Relaxed structures: amorphous SiO2/HfO2 with an oxide layer of 75% Nb and 25% Ti

Each slab has the added oxide between SiO2 below and HfO2 above. Learned potentials melted, quenched and relaxed it. DFT then relaxed only its middle, for up to 12 steps.

A slab (Hf24Nb6O115Si24Ti2), relaxed in r2SCAN:
171
Lattice="10.5 0 0 0 10.5 0 0 0 30" pbc="T T F"
O 9.98 6.447 5.389
O 8.835 9.25 5.41
O 1.002 4.284 5.735
O 8.344 1.584 5.816
Si 9.176 7.733 6.027
O 8.813 4.104 6.13
O 4.013 0.08 6.191
O 3.7 4.014 6.152
Si 10.143 5.045 6.229
O 7.734 7.048 6.22
O 5.351 8.254 6.183
Si 8.335 0.041 6.338
O 2.123 1.965 6.256
O 6.27 3.27 6.401
Si 2.203 3.553 6.561
O 1.362 9.98 6.614
Si 7.845 2.907 6.652
O 6.756 10.362 6.678
Si 2.582 0.539 6.843
O 5.545 5.747 6.771
Si 5.262 9.753 6.807
Si 6.294 7.138 6.9
Si 5.084 4.227 6.969
O 10.095 8.07 7.324
O 9.394 0.018 7.594
Si 0.196 9.522 7.679
O 10.331 5.324 7.832
O 1.98 3.914 8.149
O 7.871 2.614 8.267
O 2.798 0.661 8.442
O 6.611 7.559 8.448
O 4.989 9.603 8.394
O 4.756 4.007 8.538
Si 0.583 4.335 8.878
O 10.26 2.956 9.051
O 0.914 9.46 9.128
Si 5.997 8.735 9.359
Si 8.784 2.613 9.602
O 3.971 6.121 9.554
O 3.038 8.585 9.557
Si 2.349 10.038 9.558
O 7.305 9.594 9.69
Si 4.766 4.769 9.928
O 0.933 5.284 10.162
O 8.865 1.16 10.304
O 6.248 5.198 10.379
Si 3.736 7.453 10.415
O 8.343 3.729 10.694
O 5.215 8.14 10.678
Si 7.944 10.468 10.859
O 2.424 0.167 11.031
O 4.074 3.871 11.093
Si 7.49 4.942 11.371
Si 1.261 6.177 11.482
O 8.373 6.305 11.532
O 6.661 0.632 11.58
O 2.732 6.913 11.578
O 0.215 7.374 11.821
O 8.778 9.42 11.802
Si 2.424 0.586 12.587
O 2.726 2.186 12.636
Si 3.986 3.195 12.557
Nb 9.006 7.738 12.64
O 1.182 5.087 12.675
O 6.934 4.595 12.832
Si 6.545 1.299 13.034
O 5.387 2.447 12.964
O 0.964 0.174 13.223
O 3.552 10.317 13.433
O 8.025 1.803 13.452
O 7.218 7.777 13.459
O 3.903 4.342 13.704
O 9.711 3.658 13.939
Si 0.296 4.849 13.996
O 6.081 0.21 14.102
O 9.912 6.21 14.237
O 9.665 8.641 14.421
Hf 6.222 4.607 14.64
Si 4.581 10.455 14.715
O 4.925 6.227 14.918
Ti 6.126 7.723 14.925
Nb 0.116 10.287 14.873
Nb 8.849 2.405 15.105
O 1.458 4.372 15.086
O 0.422 1.75 15.303
O 4.789 8.925 15.25
O 7.471 5.891 15.371
Nb 3.316 5.046 15.487
O 4.182 1.205 15.636
O 7.088 2.991 15.597
O 8.88 0.524 15.73
Hf 9.065 7.032 15.984
O 1.42 9.767 16.005
O 7.387 8.302 16.125
O 4.726 4.017 16.193
O 2.691 6.657 16.23
O 9.62 3.485 16.707
Hf 1.016 2.816 16.939
O 0.05 6.09 16.962
O 6.244 0.37 17.091
Hf 5.453 2.153 17.075
O 9.713 8.948 17.211
O 2.397 4.397 17.375
Hf 7.753 9.802 17.485
O 8.148 6.204 17.921
Ti 0.777 9.667 17.852
O 0.87 1.068 17.971
Nb 2.099 6.243 18.04
O 6.941 2.795 18.348
O 4.027 2.02 18.419
Hf 9.692 4.881 18.409
O 1.372 8.062 18.396
O 6.953 8.305 18.776
O 0.347 3.256 18.881
O 3.631 6.798 18.871
O 8.118 0.025 19.325
O 0.636 5.95 19.413
O 3.058 9.882 19.383
Nb 7.248 6.377 19.638
O 0.203 9.892 19.742
O 6.091 5.007 19.792
Hf 0.227 1.519 19.972
Hf 3.894 1.106 20.105
O 8.546 4.888 20.072
Hf 7.18 3.186 20.21
Hf 0.312 7.948 20.279
Hf 3.906 8.352 20.255
Hf 7.088 9.354 20.502
O 5.256 10.015 20.516
O 8.813 7.543 20.686
O 2.038 1.716 20.764
O 5.59 2.101 20.825
O 8.98 2.126 20.763
O 5.811 7.465 20.779
O 2.129 7.587 20.91
O 0.29 3.398 22.442
O 3.788 3.397 22.446
O 7.293 3.401 22.448
O 0.295 8.647 22.455
O 3.804 8.651 22.453
O 7.299 8.652 22.458
O 0.295 0.873 22.637
O 3.795 0.875 22.643
O 7.295 0.878 22.649
O 0.295 6.127 22.641
O 3.795 6.127 22.641
O 7.295 6.128 22.648
Hf 2.044 1.992 22.927
Hf 5.544 1.993 22.934
Hf 9.046 1.993 22.931
Hf 2.046 7.243 22.936
Hf 5.546 7.244 22.94
Hf 9.046 7.246 22.941
Hf 0.292 4.656 24.025
Hf 3.791 4.657 24.027
Hf 7.293 4.658 24.032
Hf 0.297 9.911 24.033
Hf 3.796 9.909 24.035
Hf 7.296 9.91 24.039
O 2.042 3.367 24.396
O 5.542 3.367 24.401
O 9.044 3.369 24.399
O 2.048 8.618 24.404
O 5.547 8.62 24.409
O 9.047 8.619 24.413
O 2.043 0.56 24.458
O 5.543 0.56 24.463
O 9.05 0.561 24.46
O 2.044 5.807 24.456
O 5.54 5.807 24.463
O 9.046 5.808 24.461

A slab (Hf24Nb6O115Si24Ti2), relaxed in r2SCAN:
171
Lattice="10.5 0 0 0 10.5 0 0 0 30" pbc="T T F"
O 6.786 10.088 5.428
O 9.535 0.22 5.633
O 4.285 0.281 5.621
O 1.712 0.873 5.556
O 4.627 8.132 5.687
O 4.343 5.45 5.935
O 7.779 2.079 5.987
O 3.583 2.873 5.98
O 2.183 6.984 6.003
Si 5.308 9.598 6.039
Si 8.001 0.454 6.166
Si 3.167 1.306 6.189
O 9.868 6.897 6.312
Si 0.483 0.132 6.368
Si 3.774 6.914 6.399
O 8.024 4.979 6.579
O 0.832 9.074 6.641
Si 4.42 4.039 6.763
Si 0.841 7.464 6.79
Si 7.532 3.424 6.911
O 5.934 3.531 6.969
Si 8.569 6.41 7.202
O 7.524 7.674 7.443
O 5.565 9.463 7.636
O 7.997 10.326 7.695
O 0.487 0.898 7.815
O 3.092 1.121 7.794
O 3.866 6.94 8.043
Si 7.041 9.083 8.197
O 8.294 2.97 8.262
O 3.903 4.361 8.277
O 1.005 6.893 8.314
O 9.058 6.115 8.712
Si 1.804 0.98 8.759
Si 3.947 5.738 9.15
O 0.391 4.486 9.278
Si 0.049 6.053 9.277
O 1.868 2.419 9.517
O 7.014 8.803 9.756
Si 8.081 2.979 9.932
O 2.176 10.38 9.864
Si 1.618 3.878 10.141
O 2.722 5.103 10.167
O 5.032 6.184 10.234
O 6.658 2.226 10.274
O 4.45 9.26 10.474
O 8.02 4.469 10.618
O 9.291 2.233 10.741
O 0.325 6.76 10.675
Si 5.992 9.102 10.969
Si 3.365 10.346 10.985
O 4.271 1.212 11.239
Si 5.903 1.454 11.51
O 0.988 3.474 11.617
O 6.516 10.456 11.637
Si 5.212 6.456 11.833
Si 10.403 2.251 11.945
O 8.577 6.799 11.909
O 0.465 0.746 12.029
Si 7.853 5.319 11.998
O 5.959 7.88 11.997
Si 10.165 7.148 12.071
O 2.583 9.831 12.321
O 6.282 5.386 12.361
O 0.06 8.67 12.407
O 3.82 6.408 12.679
Si 1.015 9.935 12.808
O 6.236 2.183 12.902
O 0.298 6.11 13.167
O 8.572 4.67 13.275
O 9.999 2.656 13.461
Nb 10.337 4.494 14.022
Si 3.566 6.982 14.178
O 4.612 3.615 14.321
O 1.702 3.871 14.369
O 0.95 10.065 14.423
O 2.243 7.83 14.473
O 4.938 7.777 14.517
O 5.909 0.02 14.565
Ti 5.621 2.103 14.648
O 3.479 5.808 15.333
Nb 3.156 3.737 15.502
Nb 5.75 9.07 15.619
O 9.856 5.242 15.674
O 3.753 1.852 15.844
Nb 1.41 8.902 15.897
O 6.549 2.64 16.037
O 7.431 7.925 15.969
O 3.752 9.53 16
O 10.351 8.029 16.207
Nb 8.591 6.505 16.502
O 7.409 5.151 16.735
O 1.667 0.045 17.039
O 1.971 4.154 17.002
O 4.54 4.374 17.116
O 5.738 10.333 17.14
Nb 3.816 0.467 17.239
Ti 3.79 6.242 17.21
O 2.273 7.462 17.328
O 5.163 7.326 17.353
Hf 6.276 3.643 17.835
O 5.131 1.768 18.412
O 8.66 6.674 18.406
O 2.725 1.987 18.654
O 7.707 2.198 18.759
O 8.052 9.304 18.798
O 3.261 9.892 18.774
Hf 1.699 3.838 18.89
O 3.118 5.706 18.977
Hf 6.631 7.444 19.039
O 0.541 9.058 18.994
Hf 6.639 0.376 19.1
O 6.181 5.439 19.063
Hf 1.342 0.459 19.157
O 0.236 2.465 19.151
O 5.653 9.119 19.202
O 0.414 5.369 19.3
Hf 1.425 7.234 19.253
Hf 4.061 2.045 20.313
Hf 9.058 2.13 20.271
O 5.356 3.548 20.349
Hf 9.179 5.837 20.32
Hf 9.361 9.16 20.297
Hf 4.515 5.353 20.434
O 10.315 0.434 20.493
Hf 4.144 9.148 20.451
O 5.173 7.251 20.56
O 5.24 0.474 20.685
O 2.747 3.841 20.728
O 10.404 7.392 20.692
O 7.876 0.461 20.798
O 8.434 4.002 20.76
O 7.858 7.398 20.77
O 2.607 7.696 20.75
O 2.568 0.459 20.852
O 3.84 2.188 22.466
O 9.091 2.184 22.462
O 3.841 5.687 22.464
O 9.09 5.683 22.463
O 3.84 9.185 22.465
O 9.089 9.182 22.463
O 1.312 2.184 22.661
O 6.563 2.183 22.66
O 1.312 5.686 22.66
O 6.561 5.683 22.658
O 1.312 9.186 22.66
O 6.561 9.184 22.658
Hf 2.424 0.435 22.949
Hf 7.674 0.434 22.945
Hf 2.425 3.937 22.949
Hf 7.676 3.934 22.945
Hf 2.426 7.436 22.948
Hf 7.674 7.434 22.945
Hf 5.09 2.184 24.05
Hf 10.337 2.183 24.049
Hf 5.088 5.683 24.049
Hf 10.337 5.683 24.048
Hf 5.089 9.183 24.049
Hf 10.339 9.183 24.049
O 3.791 0.437 24.423
O 9.04 0.436 24.42
O 3.791 3.94 24.424
O 9.041 3.935 24.421
O 3.792 7.437 24.424
O 9.041 7.434 24.42
O 0.983 0.433 24.473
O 6.233 0.433 24.471
O 0.982 3.934 24.471
O 6.233 3.933 24.471
O 0.983 7.434 24.472
O 6.234 7.433 24.468

A slab (Hf24Nb6O115Si24Ti2), relaxed in r2SCAN:
171
Lattice="10.5 0 0 0 10.5 0 0 0 29" pbc="T T F"
O 10.209 9.089 5.084
O 5.078 9.391 5.149
O 7.659 10.104 5.074
O 9.969 1.146 5.171
O 5.818 1.536 5.189
O 4.571 6.675 5.265
O 2.568 8.235 5.284
O 1.618 2.688 5.434
Si 6.171 0 5.65
O 4.926 4.071 5.636
Si 9.177 10.267 5.604
O 2.42 5.132 5.675
Si 4.148 8.184 5.738
O 7.561 3.459 5.823
Si 1.2 8.951 5.798
O 1.77 10.483 5.81
Si 0.911 1.338 5.94
Si 6.017 2.934 6.028
Si 4.015 5.354 6.053
Si 1.333 4.062 6.269
O 10.188 4.301 6.276
Si 8.727 3.839 6.913
O 0.701 8.116 7.102
O 9.097 10.41 7.244
O 6.209 0.022 7.28
O 4.386 8.223 7.361
O 0.667 1.459 7.54
O 5.759 2.565 7.599
O 4.184 5.686 7.662
O 1.819 3.884 7.79
O 8.077 5.046 7.774
O 8.884 2.545 7.886
Si 9.695 1.157 8.13
Si 5.887 1.155 8.39
Si 4.749 7.035 8.421
O 6.361 6.863 8.631
Si 0.97 7.788 8.637
O 1.298 6.24 8.815
Si 7.394 5.723 9.062
Si 1.554 4.674 9.193
O 4.609 0.819 9.366
O 10.101 8.223 9.371
O 1.994 8.798 9.383
O 7.159 0.988 9.452
O 9.929 0.662 9.602
O 0.178 4.074 9.85
O 4.131 7.215 9.872
O 8.514 6.374 10.004
O 6.677 4.722 10.096
O 2.682 4.681 10.344
O 7.765 8.956 10.261
Si 8.942 7.861 10.398
Si 7.406 10.466 10.719
Si 4.508 0.386 10.947
Si 1.991 9.093 10.98
Si 10.159 0.668 11.178
Ti 3.26 6.279 11.195
Si 10.201 3.6 11.321
O 3.437 9.727 11.254
O 8.589 3.516 11.401
O 0.78 10.046 11.527
O 5.975 10.431 11.484
O 0.242 2.098 11.621
Si 7.128 4.215 11.562
O 8.636 0.416 11.718
O 1.841 7.675 11.832
O 3.974 1.587 11.882
O 5.846 3.299 11.854
O 9.496 7.745 11.905
O 0.405 4.588 12.434
O 4.273 5.955 12.441
Si 4.641 2.754 12.75
O 7.356 5.173 12.857
O 3.251 3.547 13.252
Hf 0.185 7.319 13.34
Nb 1.663 4.229 13.938
O 5.401 2.392 14.119
O 1.651 6.026 14.134
O 0.337 2.668 14.186
Si 7.739 5.814 14.277
O 9.256 6.326 14.329
O 10.408 9.034 14.388
O 6.569 6.936 14.588
O 4.226 0.523 15.43
O 4.53 4.601 15.525
O 7.314 4.93 15.648
O 6.972 10.11 15.693
O 1.696 3.794 15.908
Nb 5.451 6.13 15.927
Nb 0.21 2.313 15.951
Hf 4.945 2.513 15.982
O 4.609 7.882 15.952
O 1.42 0.635 16.084
Nb 0.318 9.494 16.113
O 1.565 8.131 16.162
Nb 5.251 9.739 16.165
O 9.423 0.864 16.302
O 9.36 3.621 16.474
O 5.839 1.106 17.356
O 3.476 2.472 17.422
O 6.101 3.542 17.394
Hf 7.844 0.381 17.534
O 9.226 9 17.455
Nb 7.953 4.206 17.581
O 3.711 5.926 17.686
O 6.34 6.274 17.682
O 3.772 9.629 17.736
O 1.209 5.971 17.82
O 8.785 6.066 17.865
O 0.909 2.426 17.952
Hf 2.422 4.258 18.019
Hf 2.537 7.655 17.977
O 6.559 9.154 17.981
O 1.27 9.553 18.05
Hf 2.442 0.787 18.166
O 8.132 2.337 18.263
Ti 7.821 7.601 18.394
Hf 5.437 2.463 19.197
O 9.168 0.424 19.272
O 9.278 4.178 19.273
Hf 5.116 5.869 19.335
Hf 10.393 5.902 19.321
Hf 10.026 2.295 19.438
O 4.026 4.072 19.365
O 4.102 7.742 19.423
Hf 10.368 9.348 19.424
Hf 5.099 9.621 19.393
O 3.971 0.89 19.515
O 1.322 7.659 19.742
O 9.207 7.681 19.679
O 1.2 0.744 19.84
O 6.509 0.677 19.819
O 6.559 4.25 19.762
O 1.313 4.284 19.769
O 6.658 7.487 19.839
O 0.136 2.434 21.443
O 5.387 2.436 21.448
O 0.141 5.937 21.446
O 5.39 5.934 21.447
O 0.139 9.438 21.446
O 5.39 9.437 21.448
O 2.665 2.436 21.645
O 7.915 2.435 21.643
O 2.668 5.934 21.644
O 7.918 5.935 21.641
O 2.667 9.436 21.644
O 7.916 9.435 21.65
Hf 1.554 0.684 21.929
Hf 6.804 0.685 21.933
Hf 1.554 4.185 21.93
Hf 6.803 4.185 21.93
Hf 1.556 7.685 21.93
Hf 6.805 7.685 21.932
Hf 4.139 2.435 23.035
Hf 9.391 2.434 23.031
Hf 4.142 5.933 23.034
Hf 9.39 5.934 23.031
Hf 4.141 9.435 23.033
Hf 9.394 9.434 23.034
O 0.189 0.686 23.403
O 5.437 0.687 23.405
O 0.186 4.184 23.401
O 5.437 4.184 23.404
O 0.188 7.686 23.402
O 5.438 7.683 23.404
O 2.996 0.685 23.456
O 8.248 0.687 23.459
O 2.995 4.185 23.459
O 8.246 4.185 23.454
O 2.997 7.686 23.456
O 8.247 7.682 23.458

A slab (Hf24Nb6O115Si24Ti2), relaxed in r2SCAN:
171
Lattice="10.5 0 0 0 10.5 0 0 0 30" pbc="T T F"
O 7.376 3.233 5.156
O 6.539 0.26 5.564
Si 7.037 1.801 5.941
O 9.09 5.178 6.056
O 6.461 5.6 6.11
Si 7.638 4.477 6.197
O 8.537 1.467 6.469
O 10.352 9.984 6.526
O 4.227 7.091 6.57
O 6.605 8.215 6.628
O 0.634 2.072 6.749
O 5.668 2.308 6.681
O 10.481 7.232 6.784
Si 6.073 9.755 6.78
Si 5.798 6.813 6.939
O 4.453 9.65 6.918
Si 9.944 0.983 7.055
O 3.15 3.108 7.146
O 2.06 8.692 7.051
O 0.946 4.693 7.158
Si 10.15 5.696 7.181
Si 0.469 8.68 7.301
Si 3.575 8.362 7.388
Si 1.544 3.213 7.487
O 7.687 3.846 7.695
Si 4.573 2.698 7.807
O 6.627 10.364 8.196
O 5.784 6.479 8.546
O 9.738 0.863 8.656
O 5.279 3.87 8.721
O 9.519 5.755 8.675
O 4.537 1.378 8.763
O 0.088 8.867 8.883
O 3.736 7.984 8.976
O 1.504 2.949 9.075
Si 6.876 3.673 9.079
Si 5.978 0.838 9.328
O 6.947 2.139 9.594
Si 4.742 6.941 9.692
Si 10.245 10.249 9.693
O 7.529 4.725 10.105
Si 8.885 5.639 10.186
O 1.088 0.463 10.287
Si 1.482 2.043 10.434
O 4.032 5.642 10.367
O 9.014 9.995 10.685
O 6.23 10.448 10.669
O 8.552 7.039 10.944
O 5.401 7.831 10.869
O 2.943 2.205 11.132
O 9.888 4.953 11.223
O 0.453 2.676 11.511
Si 7.635 10.215 11.507
O 1.91 4.89 11.732
Si 3.354 5.528 11.85
Si 0.486 4.191 12.088
O 7.78 1.108 12.324
O 3.335 7.081 12.342
Si 4.828 7.753 12.377
Si 8.582 7.6 12.486
O 7.542 8.891 12.456
Si 3.249 1.853 12.685
O 4.869 1.823 12.834
O 2.662 0.346 12.884
O 6.746 4.028 12.894
O 4.288 4.732 12.94
O 10.034 8.229 12.96
Ti 6.593 2.226 13.078
O 5.823 6.735 13.12
O 4.613 9.102 13.207
Si 5.765 5.17 13.547
O 8.299 6.474 13.62
O 0.31 4.25 13.697
O 2.519 2.769 13.795
Si 3.321 9.8 13.891
O 2.16 8.79 14.45
O 10.279 0.118 14.555
Nb 0.02 8.943 14.662
O 6.963 1.853 14.822
Ti 1.715 4.004 14.891
O 2.243 5.81 14.862
O 3.997 0.136 15.125
O 6.176 5.25 15.121
Hf 7.98 6.141 15.575
O 8.915 8.132 15.575
O 8.535 4.207 15.999
Nb 2.461 7.235 16.049
O 3.44 3.712 16.101
Nb 7.579 2.654 16.364
O 0.826 7.998 16.446
O 0.718 3.706 16.453
O 4.019 8.34 16.493
Nb 4.457 10.142 16.879
O 9.761 6.109 17.132
O 6.195 0.088 17.191
O 8.773 1.691 17.3
O 10.055 9.95 17.345
O 6.06 2.757 17.433
O 7.349 6.875 17.427
O 3.496 1.171 17.542
Nb 4.134 3.201 17.638
O 2.662 6.286 17.565
Hf 9.299 8.167 17.617
Nb 10.202 4.448 17.853
O 4.83 4.843 18.436
O 8.285 4.401 18.741
Hf 9.754 0.678 18.83
O 2.753 3.245 18.926
O 8.112 9.613 18.892
O 0.945 5.099 19.046
O 4.501 9.714 18.983
Hf 6.66 5.76 19.085
O 10.336 2.679 19.235
O 1.259 10.49 19.246
Hf 6.387 0.475 19.25
Hf 3.223 5.79 19.433
O 10.126 8.004 19.58
Hf 3.074 1.053 19.678
O 4.988 1.72 19.762
O 7.966 1.535 19.937
O 4.984 6.833 19.873
O 7.656 6.992 20.222
O 2.616 7.619 20.195
Hf 8.257 3.454 20.594
Hf 1.207 3.599 20.626
Hf 4.465 8.572 20.65
Hf 1.115 8.978 20.551
Hf 8.308 8.693 20.68
O 6.667 4.57 20.835
O 6.363 9.677 20.939
O 2.11 1.942 21.036
O 2.718 4.887 21.12
O 2.981 9.965 21.135
O 9.875 10.05 21.113
O 9.88 4.452 21.199
O 1.12 3.481 22.78
O 4.614 3.482 22.779
O 8.117 3.486 22.774
O 1.114 8.732 22.777
O 4.623 8.734 22.775
O 8.113 8.735 22.777
O 1.116 0.757 22.977
O 4.619 0.757 22.97
O 8.117 0.762 22.961
O 1.119 6.007 22.972
O 4.617 6.009 22.968
O 8.116 6.01 22.969
Hf 2.868 4.892 23.264
Hf 6.366 4.894 23.259
Hf 9.867 4.896 23.26
Hf 2.866 10.145 23.26
Hf 6.369 10.142 23.259
Hf 9.864 10.145 23.26
Hf 1.117 2.23 24.364
Hf 4.619 2.227 24.361
Hf 8.117 2.229 24.356
Hf 1.117 7.479 24.36
Hf 4.618 7.478 24.359
Hf 8.116 7.479 24.361
O 2.866 3.52 24.738
O 6.365 3.519 24.73
O 9.865 3.522 24.731
O 2.867 8.772 24.729
O 6.366 8.771 24.735
O 9.862 8.772 24.732
O 2.869 1.079 24.787
O 6.371 1.078 24.784
O 9.862 1.081 24.787
O 2.869 6.331 24.788
O 6.365 6.328 24.787
O 9.867 6.33 24.786

A slab (Hf24Nb6O115Si24Ti2), relaxed in r2SCAN:
171
Lattice="10.5 0 0 0 10.5 0 0 0 30" pbc="T T F"
O 6.931 1.698 5.396
O 6.355 4.455 5.625
O 7.755 9.486 5.62
O 8.863 3.273 5.745
O 6.727 7.056 5.895
Si 7.271 3.165 6.04
O 9.401 7.14 5.982
Si 6.895 0.259 6.197
O 0.881 2.665 6.232
O 5.298 10.439 6.199
O 4.234 6.1 6.31
Si 8.002 7.991 6.281
Si 5.842 5.8 6.44
O 1.516 6.285 6.448
O 3.029 1.208 6.817
O 3.01 3.944 6.84
Si 10.006 3.238 6.882
Si 2.876 5.554 7.033
Si 10.464 6.344 6.989
Si 2.219 2.569 7.151
O 10.113 4.796 7.327
Si 4.367 0.51 7.403
O 7.133 3.147 7.652
O 7.339 0.576 7.756
O 8.03 8.326 7.866
O 6.109 5.636 8.027
O 9.803 2.257 8.2
O 5.075 1.674 8.305
O 10.271 7.116 8.412
O 4.183 9.731 8.365
Si 6.678 1.872 8.523
O 2.779 5.827 8.633
O 1.797 2.549 8.731
Si 8.895 7.682 9.071
Si 0.367 2.08 9.393
Si 6.387 6.325 9.467
O 5.534 7.707 9.664
Si 4.314 8.829 9.709
O 0.341 0.526 9.795
O 7.96 6.61 9.778
O 6.847 2.467 10.023
O 3.094 7.8 10.127
O 9.529 8.713 10.135
Si 2.642 6.249 10.172
O 6.187 5.104 10.495
O 6.786 10.281 10.524
O 10.393 2.945 10.671
O 1.13 6.245 10.793
Si 10.316 9.918 10.848
O 3.943 9.983 10.818
Si 6.651 3.665 11.076
O 3.524 5.255 11.144
O 1.217 9.474 11.574
O 8.05 3.68 11.888
Si 2.75 9.913 11.897
Si 7.551 10.172 11.857
O 9.2 10.471 11.903
Si 9.632 3.371 12.032
O 5.416 3.492 12.133
Si 0.59 6.098 12.313
Si 4.135 4.463 12.444
O 10.28 4.753 12.525
O 7.456 8.614 12.524
O 2.678 0.83 12.654
O 10.1 7.276 12.872
O 3.338 8.735 12.895
O 3.099 3.4 13.111
O 6.973 0.534 13.193
O 9.912 2.329 13.229
O 1.923 6.058 13.237
O 4.538 5.62 13.565
Si 3.091 1.921 13.775
Nb 8.488 7.764 13.771
Nb 3.217 7.25 13.938
O 7.447 6.381 14.33
O 4.546 1.472 14.394
Nb 6.273 0.845 14.891
O 1.921 1.896 14.907
Hf 10.441 1.971 15.06
O 1.941 7.904 15.107
O 8.761 9.02 15.098
O 4.647 7.487 15.191
Hf 5.861 5.756 15.52
O 8.327 1.323 15.552
O 6.107 9.811 15.787
O 4.62 4.292 16.143
O 9.804 3.401 16.239
O 7.3 4.448 16.283
O 0.361 5.921 16.387
O 6.136 2.142 16.494
O 0.286 0.592 16.585
O 3.527 9.848 16.619
Ti 1.314 7.438 16.775
Ti 4.675 8.544 16.872
Hf 8.939 10.044 16.878
Nb 8.041 2.921 16.953
O 6.204 6.974 17.037
Si 4.801 3.008 17.115
O 10.445 8.613 17.151
O 3.547 2.029 17.27
O 3.217 7.3 17.356
Hf 2.175 0.587 17.509
Nb 10.495 4.926 18.031
O 8.381 1.257 18.12
O 1.32 3.699 18.075
O 8.165 8.846 18.276
O 8.81 3.869 18.516
O 5.388 3.467 18.559
O 1.018 6.678 18.586
O 5.303 8.862 18.665
O 1.938 9.284 18.679
Hf 6.819 7.05 19.016
O 8.868 6.416 19.07
Hf 9.969 8.153 19.133
O 1.765 1.288 19.349
O 4.911 6.236 19.269
Hf 3.014 6.879 19.352
O 10.083 10.204 19.832
O 2.931 4.978 19.923
O 0.171 4.814 20.034
Hf 1.711 3.249 20.086
Hf 8.673 1.113 20.165
Hf 4.956 4.397 20.228
O 6.895 5.292 20.247
O 6.858 0.183 20.308
O 3.781 0.029 20.468
Hf 8.673 4.498 20.545
Nb 5.374 9.627 20.466
Hf 1.748 9.956 20.511
O 7.494 2.784 20.716
O 6.746 8.053 20.737
O 10.302 2.469 20.754
O 3.6 2.849 20.801
O 0.474 8.104 20.805
O 3.485 8.126 20.785
O 1.804 1.107 22.37
O 5.306 1.108 22.369
O 8.802 1.101 22.367
O 1.798 6.356 22.367
O 5.304 6.358 22.364
O 8.807 6.351 22.365
O 1.804 3.632 22.558
O 5.304 3.634 22.555
O 8.804 3.627 22.561
O 1.804 8.882 22.559
O 5.303 8.884 22.556
O 8.805 8.879 22.558
Hf 3.552 7.768 22.848
Hf 7.053 7.765 22.846
Hf 0.054 2.513 22.85
Hf 3.554 2.517 22.85
Hf 7.053 2.514 22.851
Hf 0.053 7.762 22.851
Hf 1.803 5.1 23.949
Hf 5.304 5.101 23.946
Hf 8.804 5.099 23.95
Hf 8.804 10.347 23.95
Hf 5.305 10.35 23.95
Hf 1.804 10.349 23.951
O 0.052 1.139 24.322
O 3.554 1.141 24.321
O 7.054 1.141 24.325
O 0.051 6.389 24.326
O 3.552 6.392 24.317
O 7.053 6.392 24.317
O 0.055 3.948 24.376
O 3.554 3.951 24.376
O 7.051 3.951 24.376
O 0.054 9.198 24.378
O 3.555 9.2 24.377
O 7.053 9.199 24.373
